Relaxed structures: Pm-3m LaZn(110) on P63/mmc Ru(0001)

5 cells of LaZn(110) on 16 of Ru(0001), with [1-10] along [11-20]; the film is strained by +2.2% and +0.1% in the plane and −0.8% along its normal. The learned potential PET-MAD placed the film on the substrate, for up to three pairs of terminations. DFT then relaxed up to 6 Å on each side of the interface, with the rest of the substrate held and the rest of the film rigid, and the same atoms of each slab alone.

The interface (25 La, 96 Ru and 25 Zn atoms), relaxed in r2SCAN+rVV10:
146
Lattice="5.3983 0 0 0 18.7004 0 0 0 38.4" pbc="T T F"
Ru 0.001 1.557 7.535
Ru 2.7 1.557 7.535
Ru 1.35 3.895 7.535
Ru 4.05 3.895 7.535
Ru 0.001 6.232 7.535
Ru 2.7 6.232 7.535
Ru 1.35 8.57 7.535
Ru 4.05 8.57 7.535
Ru 0.001 10.907 7.535
Ru 2.7 10.907 7.535
Ru 1.35 13.245 7.535
Ru 4.05 13.245 7.535
Ru 0.001 15.582 7.535
Ru 2.7 15.582 7.535
Ru 1.35 17.92 7.535
Ru 4.05 17.92 7.535
Ru 1.35 0.779 9.588
Ru 4.049 0.779 9.588
Ru 0 3.117 9.588
Ru 2.699 3.117 9.588
Ru 1.35 5.455 9.588
Ru 4.049 5.455 9.588
Ru 0 7.792 9.588
Ru 2.699 7.792 9.588
Ru 1.35 10.13 9.588
Ru 4.049 10.13 9.588
Ru 0 12.467 9.588
Ru 2.699 12.467 9.588
Ru 1.35 14.805 9.588
Ru 4.049 14.805 9.588
Ru 0 17.142 9.588
Ru 2.699 17.142 9.588
Ru 2.699 1.557 11.739
Ru 5.398 1.557 11.739
Ru 1.349 3.895 11.739
Ru 4.048 3.895 11.739
Ru 2.699 6.232 11.739
Ru 5.398 6.232 11.739
Ru 1.349 8.57 11.739
Ru 4.048 8.57 11.739
Ru 2.699 10.907 11.739
Ru 5.398 10.907 11.739
Ru 1.349 13.245 11.739
Ru 4.048 13.245 11.739
Ru 2.699 15.582 11.739
Ru 5.398 15.582 11.739
Ru 1.349 17.92 11.739
Ru 4.048 17.92 11.739
Ru 1.345 0.786 13.86
Ru 4.035 0.786 13.862
Ru 2.692 3.117 13.863
Ru 5.391 3.128 13.88
Ru 1.343 5.466 13.873
Ru 4.049 5.465 13.877
Ru 0.013 7.796 13.879
Ru 2.692 7.795 13.872
Ru 1.358 10.126 13.872
Ru 4.057 10.138 13.884
Ru 0.004 12.478 13.875
Ru 2.708 12.48 13.871
Ru 1.361 14.806 13.87
Ru 4.041 14.807 13.88
Ru 2.694 17.139 13.865
Ru 5.393 17.147 13.875
Ru 5.379 1.537 15.961
Ru 2.684 1.564 15.982
Ru 1.364 3.905 15.984
Ru 4.013 3.905 15.973
Ru 2.698 6.238 15.993
Ru 5.395 6.231 16.015
Ru 4.061 8.547 15.975
Ru 1.363 8.574 16.012
Ru 0.036 10.924 15.98
Ru 2.695 10.932 15.981
Ru 4.064 13.245 16.008
Ru 1.359 13.251 15.997
Ru 0.001 15.573 15.97
Ru 2.695 15.593 16.014
Ru 1.354 17.937 15.97
Ru 4.017 17.932 15.974
Ru 1.28 0.782 18.046
Ru 5.388 3.139 17.985
Ru 4.066 10.123 17.979
Ru 5.396 17.126 18.001
Ru 4.027 0.781 18.068
Ru 2.667 3.068 18.131
Ru 1.364 5.439 18.089
Ru 3.979 5.416 18.112
Ru 0.032 7.829 18.102
Ru 2.755 7.78 18.079
Ru 1.403 10.137 18.132
Ru 0.061 12.435 18.122
Ru 2.73 12.468 18.079
Ru 1.337 14.8 18.083
Ru 4.014 14.859 18.09
Ru 2.66 17.194 18.116
Zn 2.524 0.768 20.248
Zn 2.385 4.492 20.284
Zn 1.699 8.551 20.266
Zn 1.698 11.75 20.292
Zn 2.333 15.782 20.261
La 5.153 2.606 20.497
La 4.933 6.346 20.508
La 4.713 13.806 20.514
La 5.127 17.617 20.508
La 4.403 10.11 20.552
La 2.213 2.659 23.034
La 2.168 6.429 22.999
La 2.133 13.85 23.002
La 2.207 17.599 23.033
La 2.122 10.145 23.098
Zn 4.887 0.776 23.185
Zn 4.876 4.55 23.194
Zn 4.879 8.232 23.191
Zn 4.859 12.025 23.198
Zn 4.846 15.703 23.19
Zn 2.162 0.78 25.734
La 4.862 2.65 25.734
Zn 2.162 4.52 25.734
La 4.862 6.39 25.734
Zn 2.162 8.261 25.734
La 4.862 10.13 25.734
Zn 2.162 12.001 25.734
La 4.861 13.871 25.734
Zn 2.162 15.741 25.734
La 4.862 17.611 25.734
La 2.162 2.646 28.282
La 2.162 6.386 28.282
La 2.162 10.126 28.282
La 2.162 13.866 28.282
La 2.162 17.606 28.282
Zn 4.863 0.781 28.408
Zn 4.863 4.521 28.408
Zn 4.863 8.261 28.408
Zn 4.863 12.001 28.408
Zn 4.863 15.741 28.408
Zn 2.16 0.782 30.828
Zn 2.16 4.522 30.828
Zn 2.16 8.263 30.828
Zn 2.16 12.003 30.828
Zn 2.16 15.743 30.828
La 4.862 2.654 30.908
La 4.862 6.394 30.908
La 4.862 10.134 30.908
La 4.862 13.875 30.908
La 4.862 17.615 30.908

The strained slab of Pm-3m LaZn(110) alone (25 La and 25 Zn atoms), relaxed in r2SCAN+rVV10:
50
Lattice="5.3983 0 0 0 18.7004 0 0 0 24" pbc="T T F"
La 4.871 2.66 6.849
La 4.871 6.401 6.849
La 4.871 10.14 6.849
La 4.871 13.88 6.848
La 4.871 17.619 6.85
Zn 2.172 0.791 6.904
Zn 2.172 4.532 6.904
Zn 2.172 8.271 6.904
Zn 2.171 12.011 6.905
Zn 2.171 15.751 6.904
Zn 4.871 0.791 9.326
Zn 4.87 4.53 9.325
Zn 4.871 8.271 9.325
Zn 4.873 12.011 9.326
Zn 4.872 15.75 9.325
La 2.171 2.662 9.414
La 2.171 6.402 9.414
La 2.172 10.142 9.414
La 2.173 13.882 9.414
La 2.172 17.622 9.415
Zn 2.171 0.79 11.999
La 4.87 2.66 11.999
Zn 2.171 4.53 11.999
La 4.87 6.4 11.999
Zn 2.171 8.27 11.999
La 4.87 10.14 11.999
Zn 2.171 12.01 11.999
La 4.87 13.88 11.999
Zn 2.171 15.75 11.999
La 4.87 17.62 11.999
La 2.17 2.656 14.547
La 2.17 6.396 14.547
La 2.17 10.136 14.547
La 2.17 13.876 14.547
La 2.17 17.616 14.547
Zn 4.872 0.791 14.672
Zn 4.872 4.531 14.672
Zn 4.872 8.271 14.672
Zn 4.872 12.011 14.672
Zn 4.872 15.751 14.672
Zn 2.169 0.792 17.093
Zn 2.169 4.532 17.093
Zn 2.169 8.272 17.093
Zn 2.169 12.012 17.093
Zn 2.169 15.752 17.093
La 4.87 2.664 17.172
La 4.87 6.404 17.172
La 4.87 10.144 17.172
La 4.87 13.884 17.172
La 4.87 17.624 17.172
